Relaxed point defects in TeSe2Ca3 (Immm)

Each is one defect in a periodic cell, named by the atoms that it adds and removes. Nearby atoms may have rearranged, and its site needn't be the most stable one. Unless it was free, the lattice is the bulk crystal's, which may come from another functional.

Te in place of one Ca atom (Ca23Se16Te9, charge -4), loosely relaxed in r2SCAN+rVV10:
48
Lattice="8.5428 0 -6.0817 -8.5428 0 -6.0817 0 12.8583 0" pbc="T T T"
Se 0.001 8.571 -12.143
Te 0.021 3.454 -9.742
Ca 0.02 0.488 -9.138
Ca -4.266 4.132 -9.082
Ca 4.26 4.13 -9.088
Te -2.184 6.53 -9.099
Te 2.187 6.54 -9.087
Ca -4.254 8.74 -9.113
Ca -0.003 8.709 -9.091
Ca 4.255 8.747 -9.118
Se -2.124 10.755 -9.101
Se 2.121 10.756 -9.104
Se -2.677 1.836 -8.934
Se 2.698 1.821 -8.927
Ca -2.133 2.322 -6.166
Ca 2.129 2.321 -6.171
Se -0.002 4.407 -6.081
Ca -2.119 6.42 -6.109
Ca 2.113 6.423 -6.099
Ca 6.452 6.395 -6.053
Se -4.291 8.586 -6.076
Se -0.002 8.597 -6.055
Se 4.286 8.592 -6.075
Ca -2.161 10.606 -6.125
Ca 2.158 10.611 -6.125
Te -0.003 12.855 -6.105
Se -4.299 4.334 -6.043
Se 4.289 4.335 -6.04
Ca -6.476 6.374 -6.035
Ca -6.417 10.586 -6.009
Ca 6.418 10.584 -6.003
Te -4.331 12.835 -6.029
Te 4.338 12.838 -6.026
Ca -6.577 2.433 -5.797
Ca 6.582 2.449 -5.767
Ca -0.003 4.135 -3.287
Ca 0.005 0.073 -3.051
Se -2.075 2.117 -3.109
Se 2.08 2.122 -3.094
Te -2.201 6.486 -3.072
Te 2.197 6.481 -3.058
Ca 0.003 8.63 -3.025
Se -2.032 10.663 -3.032
Se 2.041 10.667 -3.034
Ca -4.025 12.715 -3.007
Ca 4.045 12.723 -3.003
Se -0.017 4.553 -0.625
Te -0.006 12.818 -0.024

Te in place of one Ca atom (Ca23Se16Te9, charge -1, atomic moments summing to 0.6 μB), relaxed in r2SCAN+rVV10:
48
Lattice="8.5428 0 -6.0817 -8.5428 0 -6.0817 0 12.8583 0" pbc="T T T"
Se 0 8.586 -12.158
Te -0.01 3.03 -9.369
Ca 0.005 12.781 -9.177
Se 2.508 2.071 -9.052
Te -2.106 6.404 -9.116
Te 2.106 6.403 -9.115
Ca -4.237 8.67 -9.129
Ca 0 8.651 -9.121
Ca 4.238 8.669 -9.129
Se -2.137 10.729 -9.134
Se 2.139 10.728 -9.134
Se -2.517 2.074 -9.046
Te -4.28 0.021 -6.087
Te 0.001 0.041 -6.131
Te 4.28 0.022 -6.087
Ca -2.124 2.363 -6.074
Ca 2.124 2.363 -6.077
Se -4.294 4.34 -6.053
Se 4.294 4.34 -6.053
Ca -6.423 6.447 -6.054
Ca -2.104 6.424 -6.099
Ca 2.105 6.424 -6.099
Ca 6.424 6.447 -6.055
Se -4.266 8.575 -6.087
Se 0 8.59 -6.08
Se 4.267 8.575 -6.087
Ca -6.397 10.574 -6.083
Ca -2.141 10.59 -6.103
Ca 2.142 10.59 -6.102
Ca 6.397 10.576 -6.082
Ca -6.461 2.329 -6.041
Ca 6.462 2.328 -6.039
Se 0 4.362 -5.913
Ca 0.001 0.031 -3.077
Ca 0.001 4.167 -3.066
Se -2.11 10.712 -3.058
Se 2.111 10.712 -3.058
Ca 4.153 12.765 -3.051
Se -2.127 2.126 -3.033
Se 2.127 2.125 -3.033
Ca -4.206 4.261 -3.016
Ca 4.202 4.265 -3.016
Te -2.122 6.495 -3.037
Te 2.121 6.497 -3.037
Ca 0 8.717 -3.04
Ca -4.152 12.767 -3.05
Se 0.001 4.412 -0.216
Te 0.001 12.834 -0.047

Te in place of one Ca atom (Ca23Se16Te9, charge -3, atomic moments summing to 0.6 μB), loosely relaxed in r2SCAN+rVV10:
48
Lattice="8.5428 0 -6.0817 -8.5428 0 -6.0817 0 12.8583 0" pbc="T T T"
Se -0.016 8.556 -12.138
Te 0.443 3.543 -9.984
Te -2.12 6.463 -9.151
Ca 0.054 0.423 -9.142
Ca 4.164 4.136 -9.105
Ca -4.253 4.184 -9.082
Ca -4.241 8.71 -9.096
Ca 0.002 8.722 -9.086
Se -2.112 10.758 -9.079
Se 2.118 10.784 -9.115
Se -2.482 1.968 -8.982
Te 2.217 6.612 -9.027
Se 2.586 1.814 -8.731
Ca -6.487 2.328 -6.12
Ca -2.152 2.31 -6.118
Se -4.304 4.314 -6.068
Se -0.019 4.33 -6.115
Ca -2.131 6.409 -6.147
Ca 2.083 6.405 -6.06
Ca 6.324 6.481 -6.113
Se -4.298 8.563 -6.088
Se 4.251 8.612 -6.06
Ca -2.156 10.575 -6.1
Ca 2.142 10.622 -6.1
Te -0.025 12.856 -6.09
Ca 2.148 2.297 -6.006
Se 4.265 4.333 -6.018
Ca -6.572 6.265 -5.951
Se -0.003 8.581 -6.045
Ca -6.423 10.555 -6.036
Ca 6.413 10.574 -5.995
Te -4.317 12.834 -6.022
Te 4.352 12.836 -5.997
Ca 6.546 2.413 -5.83
Ca -0.049 4.165 -3.29
Se -2.128 2.122 -3.085
Te -2.217 6.49 -3.122
Ca -4.272 8.782 -3.052
Ca -0.014 0.053 -3.049
Se 2.099 2.135 -3.037
Te 2.161 6.464 -3.002
Ca 0.003 8.653 -3.015
Se -2.046 10.691 -3.016
Se 2.083 10.704 -3.031
Ca -4.078 12.741 -2.985
Ca 4.174 12.776 -2.989
Se -0.224 4.541 -0.605
Te -0.01 12.813 -0.021

Ca in place of one Se atom (Ca25Se15Te8, charge +2), loosely relaxed in r2SCAN+rVV10:
48
Lattice="8.5428 0 -6.0817 -8.5428 0 -6.0817 0 12.8583 0" pbc="T T T"
Se 0 8.423 -12.156
Se -2.141 2.082 -9.151
Se 2.141 2.082 -9.151
Te -2.116 6.372 -9.174
Te 2.114 6.371 -9.177
Ca -0.001 4.039 -9.098
Ca -4.267 4.066 -9.115
Ca 4.266 4.067 -9.115
Ca -4.271 8.746 -9.086
Ca -0.001 8.691 -9.117
Ca 4.272 8.745 -9.081
Se -2.121 10.7 -9.14
Se 2.121 10.7 -9.141
Ca -0.001 12.831 -9.14
Se 0.001 4.262 -6.188
Te 0.003 0.062 -6.078
Ca -2.169 2.216 -6.135
Ca 2.172 2.215 -6.135
Ca -6.41 2.259 -6.091
Ca 6.409 2.259 -6.091
Se -4.174 4.282 -6.066
Se 4.172 4.282 -6.066
Ca -2.023 6.431 -6.068
Ca 2.025 6.432 -6.07
Se 0.001 8.547 -6.062
Ca -6.423 10.598 -6.072
Ca 6.421 10.597 -6.072
Ca -2.041 10.679 -6.079
Ca 2.047 10.675 -6.079
Te -4.286 12.841 -6.102
Te 4.287 12.841 -6.102
Ca -5.737 6.615 -5.996
Ca 5.735 6.614 -5.995
Se -4.054 8.7 -6.048
Se 4.057 8.697 -6.048
Ca -0.001 3.895 -3.393
Se -2.157 2.062 -3.054
Se 2.156 2.062 -3.054
Ca -4.282 12.811 -3.06
Ca 4.282 12.812 -3.062
Ca 0 8.726 -3.046
Se -2.128 10.7 -3.011
Se 2.128 10.7 -3.011
Ca -0.001 12.815 -3.02
Te -2.058 6.313 -2.895
Te 2.058 6.313 -2.895
Ca 0.001 5.586 -0.482
Te 0.001 12.851 -0.001

Ca in place of one Se atom (Ca25Se15Te8, charge +4), loosely relaxed in r2SCAN+rVV10:
48
Lattice="8.5428 0 -6.0817 -8.5428 0 -6.0817 0 12.8583 0" pbc="T T T"
Te 0.001 0.11 -12.159
Te -2.057 6.318 -9.285
Te 2.059 6.317 -9.287
Se -2.128 2.087 -9.188
Se 2.128 2.088 -9.188
Se -2.112 10.704 -9.154
Se 2.112 10.702 -9.153
Ca -4.255 4.053 -9.108
Ca 4.255 4.053 -9.109
Ca 0 8.712 -9.142
Ca -4.254 8.773 -9.095
Ca 4.255 8.773 -9.096
Ca 0 12.81 -9.133
Ca -0.001 3.994 -8.936
Se 0 4.276 -6.151
Te -0.001 0.076 -6.07
Ca -6.194 2.08 -6.077
Ca 6.195 2.081 -6.078
Ca -2.154 2.201 -6.119
Ca 2.152 2.201 -6.119
Se -4.168 4.253 -6.064
Se 4.168 4.251 -6.065
Ca -2.006 6.426 -6.103
Ca 2.006 6.425 -6.105
Se 0.001 8.507 -6.077
Se -4.003 8.712 -6.059
Se 4.001 8.715 -6.06
Ca -6.397 10.641 -6.078
Ca 6.399 10.641 -6.079
Ca -1.988 10.651 -6.087
Ca 1.986 10.653 -6.087
Te -4.179 12.776 -6.088
Te 4.181 12.775 -6.087
Ca -5.601 6.628 -6.009
Ca 5.603 6.625 -6.007
Ca 0 3.881 -3.428
Ca 0 8.788 -3.082
Se -2.144 2.083 -2.981
Se 2.143 2.082 -2.98
Se -2.135 10.707 -3.004
Se 2.135 10.706 -3.005
Ca -4.282 12.787 -3.048
Ca -0.001 12.804 -3.015
Ca 4.281 12.788 -3.047
Te -2.035 6.286 -2.825
Te 2.036 6.288 -2.827
Ca 0.001 5.934 -0.513
Se 0.002 8.587 -0.012

Ca in place of one Se atom (Ca25Se15Te8, charge +3, atomic moments summing to 0.2 μB), loosely relaxed in r2SCAN+rVV10:
48
Lattice="8.5428 0 -6.0817 -8.5428 0 -6.0817 0 12.8583 0" pbc="T T T"
Te 0 0.03 -12.161
Se 0 8.463 -12.154
Se -2.135 2.084 -9.169
Se 2.135 2.084 -9.169
Te -2.098 6.35 -9.208
Te 2.098 6.349 -9.209
Ca 0 4.023 -9.051
Ca -4.261 4.055 -9.111
Ca 4.261 4.055 -9.112
Ca 0 8.695 -9.115
Ca -4.262 8.762 -9.081
Ca 4.262 8.762 -9.081
Se -2.113 10.7 -9.144
Se 2.113 10.7 -9.144
Ca 0 12.822 -9.134
Se 0 4.264 -6.188
Te 0 0.077 -6.072
Ca -6.332 2.188 -6.087
Ca -2.173 2.21 -6.136
Ca 2.173 2.21 -6.136
Ca 6.332 2.188 -6.087
Se -4.186 4.278 -6.063
Se 4.186 4.278 -6.063
Ca -2.012 6.43 -6.08
Ca 2.013 6.43 -6.081
Se 0 8.537 -6.061
Ca -6.41 10.619 -6.073
Ca 6.41 10.619 -6.073
Ca -2.023 10.677 -6.079
Ca 2.023 10.676 -6.079
Te -4.249 12.824 -6.094
Te 4.25 12.824 -6.095
Ca -5.692 6.64 -5.987
Ca 5.693 6.64 -5.987
Se -4.03 8.707 -6.046
Se 4.031 8.707 -6.046
Ca 0 3.869 -3.427
Ca 0 8.746 -3.062
Ca -4.283 12.797 -3.055
Ca 4.283 12.797 -3.055
Se -2.152 2.066 -3.025
Se 2.152 2.066 -3.024
Se -2.127 10.698 -3.005
Se 2.128 10.699 -3.005
Ca 0 12.806 -3.017
Te -2.055 6.289 -2.865
Te 2.055 6.29 -2.866
Ca 0.001 5.727 -0.568

Ca in place of one Te atom (Ca25Se16Te7, charge +2), loosely relaxed in r2SCAN+rVV10:
48
Lattice="8.5428 0 -6.0817 -8.5428 0 -6.0817 0 12.8583 0" pbc="T T T"
Ca 1.179 0.015 -11.257
Se 1.999 2.004 -9.305
Se 1.988 10.85 -9.308
Ca -0.028 4.14 -9.175
Te -2.131 6.423 -9.19
Te 2.101 6.438 -9.159
Ca -0.044 8.708 -9.175
Se -2.198 2.118 -9.13
Ca 4.232 4.158 -9.145
Se -2.2 10.736 -9.122
Ca -0.352 12.851 -8.662
Ca -6.256 2.697 -6.334
Ca -6.265 10.182 -6.322
Te -4.436 0.005 -6.125
Ca 6.416 2.249 -6.116
Ca 2.119 2.277 -6.087
Se 0.009 4.269 -6.136
Se 4.261 4.269 -6.138
Se -4.157 4.422 -6.117
Ca -6.428 6.419 -6.103
Ca -2.015 6.434 -6.137
Ca 2.134 6.424 -6.116
Ca 6.38 6.431 -6.146
Se -4.176 8.438 -6.115
Se 0.017 8.591 -6.137
Se 4.25 8.587 -6.138
Ca 2.12 10.587 -6.069
Ca 6.418 10.599 -6.107
Te 4.258 12.856 -6.123
Ca -2.169 2.313 -6.049
Ca -2.175 10.539 -6.039
Te -0.051 12.856 -5.81
Ca -4.233 0.001 -3.056
Se 2.107 2.133 -3.077
Ca -0.045 4.164 -3.102
Ca 4.272 4.201 -3.14
Te -2.178 6.423 -3.091
Te 2.104 6.431 -3.061
Ca -4.298 8.693 -3.059
Ca -0.052 8.69 -3.099
Ca 4.274 8.656 -3.132
Se 2.102 10.718 -3.068
Ca 4.198 12.853 -3.094
Se -2.177 2.125 -3.034
Se -2.18 10.735 -3.028
Ca -0.055 12.856 -2.782
Se -0.04 4.307 -0.048
Se -0.029 8.543 -0.047

Ca in place of one Te atom (Ca25Se16Te7, charge +4), loosely relaxed in r2SCAN+rVV10:
48
Lattice="8.5428 0 -6.0817 -8.5428 0 -6.0817 0 12.8583 0" pbc="T T T"
Se -1.996 1.994 -9.344
Se -1.998 10.861 -9.341
Se 2.188 2.111 -9.192
Ca 0.033 4.157 -9.167
Te -2.098 6.432 -9.17
Te 2.124 6.429 -9.188
Ca 0.037 8.7 -9.167
Se 2.188 10.749 -9.192
Ca 0.38 0.001 -8.685
Ca 6.162 2.758 -6.286
Ca 6.166 10.107 -6.288
Te 4.381 0 -6.124
Ca -6.232 2.451 -6.105
Se -0.037 4.243 -6.128
Se -4.176 4.339 -6.13
Se 4.099 4.459 -6.107
Ca -6.383 6.429 -6.131
Ca -2.075 6.429 -6.116
Ca 1.942 6.429 -6.131
Ca 6.419 6.427 -6.1
Se 4.1 8.402 -6.107
Se -4.176 8.523 -6.13
Se -0.037 8.614 -6.129
Ca -6.235 10.411 -6.105
Te -4.329 12.856 -6.107
Ca -2.13 2.274 -6.033
Ca 2.13 2.346 -6.043
Ca 2.126 10.514 -6.043
Ca -2.127 10.586 -6.026
Te 0.027 0.001 -5.881
Ca 7.128 0 -5.073
Ca -4.206 0.001 -3.091
Ca -4.276 4.227 -3.113
Ca 0.029 4.18 -3.08
Ca 4.287 4.202 -3.064
Te 2.145 6.429 -3.073
Ca -4.276 8.632 -3.114
Ca 0.029 8.682 -3.08
Ca 4.281 8.651 -3.062
Ca 0.061 0 -2.982
Ca 4.158 0.004 -3.022
Se -2.074 2.089 -2.982
Se 2.137 2.114 -2.983
Te -2.105 6.431 -3.046
Se 2.141 10.746 -2.983
Se -2.076 10.772 -2.981
Se 0.03 4.226 -0.036
Se 0.028 8.633 -0.036

Ca in place of one Te atom (Ca25Se16Te7, charge +3, atomic moments summing to 0.2 μB), loosely relaxed in r2SCAN+rVV10:
48
Lattice="8.5428 0 -6.0817 -8.5428 0 -6.0817 0 12.8583 0" pbc="T T T"
Ca 1.316 0.006 -11.168
Se 1.992 2.008 -9.312
Se 1.986 10.853 -9.317
Se -2.199 2.112 -9.161
Ca -0.043 4.155 -9.177
Te -2.137 6.427 -9.197
Te 2.095 6.428 -9.168
Ca -0.045 8.699 -9.176
Se -2.201 10.742 -9.158
Ca -0.38 12.854 -8.658
Ca -6.231 2.721 -6.334
Ca -6.236 10.141 -6.327
Ca 6.373 6.428 -6.15
Te -4.423 0.001 -6.132
Ca 2.115 2.27 -6.069
Ca 6.327 2.339 -6.117
Se 0.018 4.26 -6.14
Se 4.218 4.295 -6.142
Se -4.148 4.433 -6.118
Ca -6.434 6.428 -6.107
Ca -1.994 6.429 -6.142
Ca 2.104 6.428 -6.118
Se -4.152 8.425 -6.116
Se 0.018 8.597 -6.139
Se 4.217 8.561 -6.14
Ca 6.326 10.516 -6.114
Ca 2.115 10.586 -6.063
Te 4.279 12.857 -6.121
Ca -2.154 2.334 -6.045
Ca -2.156 10.523 -6.042
Te -0.053 12.857 -5.825
Ca -4.296 4.184 -3.067
Ca -0.044 4.176 -3.102
Ca 4.267 4.211 -3.138
Te -2.168 6.428 -3.092
Te 2.102 6.427 -3.057
Ca 4.265 8.644 -3.134
Ca -4.296 8.672 -3.065
Ca -0.044 8.679 -3.1
Ca 4.19 12.857 -3.104
Ca -4.182 -0.001 -3.038
Se -2.161 2.121 -3.014
Se 2.088 2.121 -3.045
Se -2.161 10.735 -3.012
Se 2.086 10.735 -3.041
Ca -0.05 -0.001 -2.829
Se -0.041 4.274 -0.047
Se -0.041 8.58 -0.047

Te in place of one Ca atom (Ca47Se32Te17, charge +2), relaxed in r2SCAN+rVV10:
96
Lattice="8.5428 0 -12.1633 8.5428 0 12.1633 8.5428 -12.8583 0" pbc="T T T"
Se 14.953 -10.736 -9.149
Ca 12.814 -8.719 -9.129
Ca 12.814 -4.147 -9.127
Se 10.679 -2.125 -9.134
Ca 8.551 -0.005 -9.126
Ca 14.949 -10.578 -6.089
Ca 19.222 -10.588 -6.077
Se 12.803 -8.546 -6.082
Se 17.096 -8.546 -6.094
Ca 10.679 -6.434 -6.113
Ca 14.949 -6.436 -6.087
Se 8.553 -4.323 -6.08
Se 12.803 -4.323 -6.08
Ca 6.407 -2.291 -6.088
Ca 10.679 -2.281 -6.097
Te 8.536 -0.004 -6.089
Ca 8.526 -8.745 -3.099
Ca 12.832 -8.745 -3.1
Ca 8.527 -4.123 -3.096
Ca 12.831 -4.123 -3.096
Ca 4.264 -0.006 -3.054
Ca 8.551 -0.004 -3.054
Ca 12.807 -0.004 -3.055
Se 10.679 -10.726 -3.04
Se 14.949 -10.738 -3.029
Se 19.222 -10.742 -3.041
Ca 17.086 -8.721 -3.048
Te 6.425 -6.435 -3.037
Te 10.678 -6.434 -2.957
Te 14.934 -6.435 -3.038
Te 19.221 -6.435 -3.043
Ca 17.087 -4.148 -3.047
Se 6.409 -2.131 -3.028
Se 10.679 -2.14 -3.039
Se 14.949 -2.131 -3.029
Te 8.538 -12.835 -0.008
Te 12.822 -12.838 -0.008
Ca 10.68 -10.607 -0.007
Ca 14.989 -10.604 -0.007
Ca 19.221 -10.586 -0.007
Ca 23.455 -10.605 -0.008
Se 17.075 -8.563 -0.006
Se 21.368 -8.564 -0.006
Se 8.656 -8.449 -0.006
Se 12.703 -8.45 -0.006
Ca 6.35 -6.432 -0.004
Te 10.68 -6.436 -0.005
Ca 15.007 -6.433 -0.004
Ca 19.221 -6.435 -0.006
Se 8.651 -4.415 -0.006
Se 12.708 -4.414 -0.007
Se 4.281 -4.303 -0.005
Se 17.076 -4.304 -0.005
Ca 2.135 -2.279 -0.006
Ca 6.374 -2.266 -0.006
Ca 10.679 -2.264 -0.007
Ca 14.985 -2.265 -0.006
Te 8.541 -0.032 -0.007
Te 12.817 -0.03 -0.009
Te 10.678 -6.434 2.947
Se 10.679 -10.726 3.026
Se 14.948 -10.736 3.014
Se 19.221 -10.741 3.027
Ca 17.086 -8.72 3.036
Te 6.424 -6.433 3.027
Te 14.935 -6.432 3.028
Te 19.221 -6.433 3.031
Ca 17.087 -4.146 3.037
Se 6.41 -2.13 3.015
Se 10.679 -2.139 3.025
Se 14.948 -2.13 3.016
Ca 4.265 -0.006 3.037
Ca 8.55 -0.002 3.038
Ca 12.808 -0.002 3.037
Ca 8.527 -8.742 3.086
Ca 12.832 -8.742 3.086
Ca 8.529 -4.123 3.085
Ca 12.83 -4.123 3.085
Ca 14.949 -10.578 6.074
Ca 19.221 -10.589 6.061
Se 12.803 -8.546 6.07
Se 17.097 -8.546 6.081
Ca 10.679 -6.434 6.102
Ca 14.949 -6.436 6.078
Se 8.554 -4.322 6.069
Se 12.803 -4.323 6.07
Ca 6.406 -2.291 6.075
Ca 10.679 -2.28 6.085
Te 4.278 -0.005 6.073
Te 8.535 -0.004 6.075
Te 12.821 -0.006 6.074
Se 14.951 -10.738 9.134
Ca 12.814 -8.72 9.117
Ca 12.814 -4.149 9.118
Se 10.679 -2.127 9.122
Ca 8.551 -0.006 9.11
